Relaxed crystal structures

Li2HfN2 (P63/mmc), relaxed in r2SCAN:
{"group": "P6_3/mmc", "cell": {"a": 3.175, "c": 11.335}, "sites": [["Hf", "2b", 0, 0, 0.25], ["N", "4f", "1/3", "2/3", 0.1351], ["Li", "4f", "1/3", "2/3", 0.9408]]}

Li2HfN2 (P63/mmc), relaxed in PBEsol:
{"group": "P6_3/mmc", "cell": {"a": 3.16, "c": 11.333}, "sites": [["Hf", "2b", 0, 0, 0.25], ["N", "4f", "1/3", "2/3", 0.1353], ["Li", "4f", "1/3", "2/3", 0.9401]]}
